Relaxed structures: Nb on InP(110)

The contact is strained to fit the semiconductor's face, in one or more orientations, and the learned potential PET-MAD chose the terminations. DFT then relaxed each cell, with the semiconductor's middle held.

A periodic cell with two interfaces (In44Nb72P46), relaxed in r2SCAN:
162
Lattice="8.349 5.9036 0 -8.349 5.9036 0 -0.3052 2.7563 35.8145" pbc="T T T"
In -4.175 5.904 1.044
In 0 5.904 1.044
In 4.174 5.904 1.044
P -6.262 7.38 1.044
P -2.087 7.38 1.044
P 2.087 7.38 1.044
P 6.262 7.38 1.044
In 0 11.807 1.044
In -2.087 2.952 3.131
In 2.087 2.952 3.131
P -4.174 4.428 3.131
P 0 4.428 3.131
P 4.175 4.428 3.131
In -2.087 8.855 3.131
In 2.087 8.855 3.131
P 0 10.331 3.131
In -4.174 5.904 5.218
In 0 5.904 5.218
In 4.175 5.904 5.218
P -6.262 7.38 5.218
P -2.087 7.38 5.218
P 2.087 7.38 5.218
P 6.262 7.38 5.218
In 0 11.807 5.218
P 0.044 10.166 7.162
P 4.249 4.396 7.332
In -2.073 3.023 7.366
P -4.202 4.533 7.423
P 0.029 4.519 7.402
In -2.061 8.664 7.414
In 2.202 8.758 7.413
In 2.114 2.865 7.467
In 4.327 6.439 8.891
In -0.734 6.568 8.929
In -5.102 6.514 9.035
In -0.559 11.384 9.215
In -1.675 2.114 10.166
In 1.916 7.428 10.166
P -7.126 5.994 11.126
P -2.546 6.586 11.107
P 0.218 4.612 11.228
P 4.897 5.291 11.245
P -5.301 8.582 11.176
P -0.688 9.231 11.171
P 3.893 9.81 11.16
Nb -4.812 6.252 12.035
Nb 0.762 2.35 12.095
Nb -2.13 4.324 12.081
Nb 2.556 4.945 12.055
Nb -0.271 6.924 12.071
Nb 4.357 7.575 12.107
Nb -3.006 8.894 12.098
Nb 1.597 9.632 12.149
Nb -1.144 11.531 12.093
Nb 2.071 7.261 13.728
Nb 6.715 7.927 13.697
Nb 0.245 4.639 13.842
Nb 4.866 5.32 13.85
Nb -2.524 6.589 13.827
Nb -5.332 8.587 13.842
Nb -0.695 9.244 13.835
Nb 3.937 9.858 13.822
Nb 1.164 11.868 13.819
Nb 0.705 2.329 15.415
Nb -2.082 4.29 15.416
Nb 2.557 4.967 15.434
Nb -4.853 6.269 15.425
Nb -0.227 6.93 15.419
Nb 4.401 7.591 15.394
Nb -3.003 8.898 15.429
Nb 1.613 9.557 15.426
Nb -1.164 11.544 15.42
Nb 0.249 4.628 17.098
Nb 4.875 5.306 17.083
Nb -2.538 6.584 17.108
Nb 2.083 7.24 17.084
Nb 6.742 7.91 17.081
Nb -5.308 8.556 17.109
Nb -0.694 9.209 17.097
Nb 3.938 9.869 17.084
Nb 1.171 11.851 17.087
Nb 0.727 2.338 18.742
Nb 4.425 7.589 18.747
Nb -2.996 8.88 18.739
Nb 1.621 9.548 18.738
Nb -1.154 11.543 18.73
Nb -2.078 4.294 18.77
Nb 2.567 4.974 18.76
Nb -4.853 6.262 18.755
Nb -0.227 6.907 18.761
Nb 0.253 4.64 20.446
Nb 4.878 5.315 20.405
Nb -2.533 6.593 20.447
Nb 2.096 7.261 20.437
Nb 6.742 7.922 20.436
Nb -5.313 8.577 20.426
Nb -0.693 9.226 20.395
Nb 3.95 9.879 20.43
Nb 1.174 11.863 20.402
Nb 0.71 2.362 22.027
Nb -2.062 4.309 22.042
Nb 2.572 5 22.021
Nb -4.847 6.271 22.036
Nb -3.001 8.905 21.999
Nb 1.624 9.535 21.992
Nb -1.153 11.552 21.996
Nb -0.226 6.924 22.13
Nb 4.412 7.606 22.122
Nb 2.062 7.253 23.702
Nb -0.711 9.277 23.666
Nb -3.425 11.177 23.725
Nb -2.57 6.594 23.836
Nb 6.793 7.923 23.779
Nb -5.305 8.578 23.758
Nb 3.903 9.917 23.765
Nb 1.192 11.833 23.76
Nb 0.259 4.608 23.857
P 2.63 4.984 24.638
P 1.582 9.49 24.649
P -2.104 4.276 24.668
P -4.876 6.271 24.74
P -7.604 8.228 24.697
P -2.974 8.911 24.656
P -1.11 11.511 24.671
In 4.365 7.688 25.606
In -0.317 7.182 25.701
In -2.941 6.398 26.921
In 2.062 6.209 26.953
In -6.551 6.577 26.977
In -1.762 12.314 27.063
In -0.337 2.701 28.406
P -2.414 4.307 28.438
In -4.444 8.524 28.363
In -0.321 8.665 28.421
P -2.407 10.204 28.435
P 1.758 10.201 28.408
P 1.814 4.194 28.499
In 3.84 8.71 28.493
In -2.392 5.708 30.596
In 1.782 5.708 30.596
P -4.48 7.184 30.596
P -0.305 7.184 30.596
P 3.869 7.184 30.596
In -2.392 11.612 30.596
In 1.782 11.612 30.596
P -0.305 13.088 30.596
In -0.305 2.756 32.684
P -2.392 4.232 32.684
P 1.782 4.232 32.684
In -4.48 8.66 32.684
In -0.305 8.66 32.684
In 3.869 8.66 32.684
P -2.392 10.136 32.684
P 1.782 10.136 32.684
In -2.392 5.708 34.771
In 1.782 5.708 34.771
P -4.48 7.184 34.771
P -0.305 7.184 34.771
P 3.869 7.184 34.771
In -2.392 11.612 34.771
In 1.782 11.612 34.771
P -0.305 13.088 34.771

A periodic cell with two interfaces (In46Nb78P51), relaxed in r2SCAN:
175
Lattice="4.1745 5.9036 0 -12.5235 5.9036 0 -0.8373 4.8531 38.2853" pbc="T T T"
P -2.087 1.476 1.044
In -8.349 5.904 1.044
In -4.175 5.904 1.044
In 0 5.904 1.044
P -10.436 7.38 1.044
P -6.262 7.379 1.044
P -2.087 7.38 1.044
In -8.349 11.807 1.044
In -2.087 2.952 3.131
P -8.349 4.428 3.131
P -4.174 4.428 3.131
P 0 4.428 3.131
In -10.436 8.855 3.131
In -6.262 8.855 3.131
In -2.087 8.855 3.131
P -8.349 10.331 3.131
In -8.349 5.904 5.218
In -4.175 5.904 5.218
In 0 5.904 5.218
P -10.436 7.38 5.218
P -6.262 7.38 5.218
P -2.087 7.38 5.218
P 2.087 7.38 5.218
In -8.349 11.807 5.218
P 0.01 4.347 7.245
P -8.422 10.255 7.244
In -2.098 2.928 7.345
In -6.233 8.935 7.253
In -2.073 8.91 7.294
P -4.143 10.397 7.292
P -4.154 4.47 7.367
In -10.465 8.732 7.38
In -0.046 5.844 9.273
In -4.18 6.169 9.313
P -10.469 7.14 9.405
P -2.012 7.51 9.429
P -6.275 7.639 9.418
In -8.412 11.525 9.418
In -8.213 5.905 9.461
P 1.953 7.417 9.535
In -3.184 9.985 11.379
In 0.935 8.713 11.565
In -6.04 9.026 11.607
In -0.273 4.54 11.73
In -11.471 7.599 11.694
Nb 2.503 6.033 11.82
P -4.014 5.779 11.902
P -8.812 9.713 11.906
Nb -1.958 7.456 12.01
Nb -5.236 4.1 13.496
P -7.018 5.873 13.548
Nb -1.012 2.327 13.619
Nb 0.296 6.743 13.726
Nb -7.541 11.132 13.665
Nb -2.435 5.252 13.798
Nb -4.894 7.248 13.795
Nb -7.804 8.288 13.828
Nb -10.517 9.541 13.791
Nb -4.798 10.223 14.007
P -10.063 6.98 14.32
P -2.3 7.709 14.492
P -9.779 11.852 14.514
P -0.238 4.463 14.609
P 0.984 8.936 14.588
Nb -6.832 5.799 16.109
Nb -12.007 7.541 16.081
Nb -3.994 6.162 16.258
Nb -6.179 8.517 16.256
Nb -3.436 8.954 16.308
Nb -8.426 10.693 16.303
Nb -1.123 6.501 16.416
Nb 1.764 7.174 16.439
Nb -9.09 8.086 16.384
Nb -0.615 9.313 16.394
Nb -5.623 11.24 16.361
Nb -1.743 3.869 16.511
Nb 1.282 4.488 16.473
Nb -6.677 12.372 18.613
Nb -0.589 2.777 18.73
Nb -7.932 6.892 18.682
Nb -5.129 7.298 18.684
Nb -7.278 9.611 18.714
Nb -4.462 10.079 18.743
Nb -1.661 10.5 18.727
Nb -9.552 11.905 18.745
Nb -2.965 5.03 18.769
Nb 0.009 5.5 18.781
Nb -2.314 7.768 18.752
Nb 0.585 8.218 18.785
Nb -10.162 9.184 18.757
Nb -1.805 3.902 21.037
Nb 1.78 7.101 21.033
Nb -9.043 8.029 21.048
Nb -11.328 10.295 21
Nb -8.382 10.751 21.043
Nb -7.786 13.471 20.986
Nb -6.884 5.738 21.126
Nb -4.063 6.169 21.114
Nb -1.174 6.637 21.106
Nb -6.196 8.47 21.104
Nb -0.561 9.343 21.13
Nb -5.54 11.212 21.083
Nb -3.393 8.918 21.164
Nb -8.93 14.572 23.21
Nb -0.011 5.513 23.293
Nb -10.172 9.18 23.3
Nb -9.565 11.876 23.315
Nb -6.636 12.349 23.343
Nb -2.953 5.048 23.374
Nb 0.582 8.216 23.376
Nb -7.944 6.87 23.496
Nb -5.122 7.307 23.549
Nb -2.268 7.752 23.549
Nb -7.276 9.61 23.463
Nb -4.435 10.047 23.53
Nb -1.617 10.461 23.607
Nb -1.765 3.859 25.375
Nb -11.415 10.385 25.524
Nb -7.8 13.545 25.626
Nb 1.749 7.166 25.668
Nb -9.129 8.053 25.741
Nb -8.512 10.856 25.767
Nb -5.576 11.189 25.827
Nb -3.956 6.082 25.907
Nb -1.131 6.466 25.932
Nb -6.223 8.503 25.921
Nb -3.349 8.774 26.004
Nb -0.483 9.204 26.025
Nb -2.667 11.552 26.108
P -2.748 4.573 27.517
P -10.652 9.101 27.471
P -9.283 12.623 27.56
P -5.121 7.202 27.748
P -7.124 10.115 27.659
P -4.357 12.496 27.676
Nb -8.939 15.203 27.821
P -1.782 9.994 28.022
Nb -6.852 12.613 28.178
In 0.539 6.2 28.278
In -2.415 7.244 28.485
In -4.53 9.758 28.499
In -8.097 8.362 29.48
In -9.234 13.688 30.125
In -0.884 4.715 30.717
In -0.915 10.807 30.708
P -7.087 12.239 30.845
P -2.892 6.335 30.874
In -9.119 10.541 30.911
P -11.166 12.162 30.932
In -4.915 10.763 31.029
P -2.932 12.379 30.98
In -7.099 7.805 33.067
In -2.924 7.805 33.067
In 1.25 7.805 33.067
P -9.186 9.281 33.067
P -5.012 9.281 33.067
P -0.837 9.281 33.067
In -7.099 13.708 33.067
P -9.186 15.184 33.067
In -0.837 4.853 35.154
P -2.924 6.329 35.154
In -9.186 10.757 35.154
In -5.012 10.757 35.154
In -0.837 10.757 35.154
P -11.273 12.233 35.154
P -7.099 12.233 35.154
P -2.924 12.233 35.154
In -7.099 7.805 37.242
In -2.924 7.805 37.242
In 1.25 7.805 37.242
P -9.186 9.281 37.242
P -5.012 9.281 37.242
P -0.837 9.281 37.242
In -7.099 13.708 37.242
P -9.186 15.184 37.242

A periodic cell with two interfaces (In22Nb37P27), relaxed in r2SCAN:
86
Lattice="0 5.9036 0 -8.349 0 0 -2.4928 1.7085 37.745" pbc="T T T"
P -6.262 1.476 1.044
P -2.087 1.476 1.044
In -8.349 5.904 1.044
In -4.175 5.904 1.044
In -6.262 2.952 3.131
In -2.087 2.952 3.131
P -8.349 4.428 3.131
P -4.175 4.428 3.131
P -6.262 1.476 5.218
P -2.087 1.476 5.218
In -8.349 5.904 5.218
In -4.175 5.904 5.218
P -4.154 4.232 7.136
In -1.981 2.922 7.333
In -6.336 2.917 7.371
P -8.325 4.542 7.366
In -4.31 5.658 9.151
In -8.358 6.218 9.303
P -2.077 1.828 9.67
P -6.538 2.212 9.894
Nb -4.306 1.839 10.893
P -3.562 4.069 11.362
P -8.357 4.78 11.542
Nb -2.04 6.015 11.696
Nb -1.442 2.857 11.885
Nb -6.199 3.833 11.891
Nb -7.112 0.925 12.056
P -4.683 5.877 12.414
Nb -3.25 3.904 13.987
Nb -3.155 1.035 14.13
Nb -8.726 1.88 14.205
Nb -8.765 4.861 14.159
Nb -5.97 2.782 14.293
Nb -6.024 5.754 14.438
Nb -4.584 1.905 16.443
Nb -1.835 2.88 16.379
Nb -1.838 5.812 16.43
Nb -7.482 0.93 16.52
Nb -7.421 3.87 16.528
Nb -4.551 4.852 16.47
Nb -3.166 3.852 18.65
Nb -3.156 0.899 18.675
Nb -8.748 1.876 18.689
Nb -5.948 2.864 18.677
Nb -8.748 4.84 18.695
Nb -5.951 5.828 18.702
Nb -4.442 1.841 20.903
Nb -1.722 2.823 20.92
Nb -7.303 3.814 20.893
Nb -4.506 4.836 20.88
Nb -7.287 6.749 20.914
Nb -1.728 5.77 20.974
Nb -5.824 2.755 22.998
Nb -3.245 3.88 23.09
Nb -5.869 5.727 23.109
Nb -8.516 1.843 23.151
Nb -8.657 4.76 23.363
Nb -2.987 6.795 23.378
P -1.77 2.957 24.692
P -7.173 3.412 24.905
P -4.494 5.927 25.184
P -9.234 6.332 25.19
Nb -6.889 6.912 25.544
In -4.499 2.73 25.763
Nb -2.501 4.849 26.07
In -9.121 2.376 27.187
P -6.589 6.171 28.105
In -4.506 4.609 28.236
P -2.349 6.414 28.234
In -8.723 4.836 28.515
In -6.641 1.642 30.333
P -4.605 3.219 30.418
In -2.534 1.75 30.481
P -8.732 3.164 30.487
In -8.755 4.66 32.527
In -4.58 4.66 32.527
P -6.667 6.136 32.527
P -2.493 6.136 32.527
In -6.667 1.708 34.614
In -2.493 1.708 34.614
P -8.755 3.184 34.614
P -4.58 3.184 34.614
In -8.755 4.66 36.701
In -4.58 4.66 36.701
P -6.667 6.136 36.701
P -2.493 6.136 36.701
